Relaxed structures from a DFT study of gaseous Zn(OSiH3); name: (siloxo)zinc

They can include metastable forms and fragments. An ion may have rearranged or come apart. Learned potentials proposed many of the starting structures.

The neutral form of Zn(OSiH3) (3 H, 1 O, 1 Si and 1 Zn atoms, doublet), relaxed in ωB97X-D3(BJ):
6
pbc="F F F"
Zn 1.213 -0.22 2.401
Si -0.243 0.041 -0.481
O 0.511 0.481 0.888
H 0.579 -0.907 -1.287
H -1.544 -0.634 -0.204
H -0.516 1.239 -1.317

The cation of Zn(OSiH3) (3 H, 1 O, 1 Si and 1 Zn atoms, charge +1, singlet), relaxed in ωB97X-D3(BJ):
6
pbc="F F F"
Zn -0.065 -2.173 -1.344
Si 0.028 0.517 0.278
O -0.254 -1.138 0.03
H -0.816 1.275 -0.669
H -0.351 0.735 1.685
H 1.459 0.784 0.02

The anion of Zn(OSiH3) (3 H, 1 O, 1 Si and 1 Zn atoms, charge -1, singlet), relaxed in ωB97X-D3(BJ):
6
pbc="F F F"
Zn 1.118 -0.204 2.66
Si -0.192 0.053 -0.48
O 0.638 0.489 0.8
H 0.623 -0.585 -1.578
H -1.293 -0.947 -0.227
H -0.894 1.195 -1.174
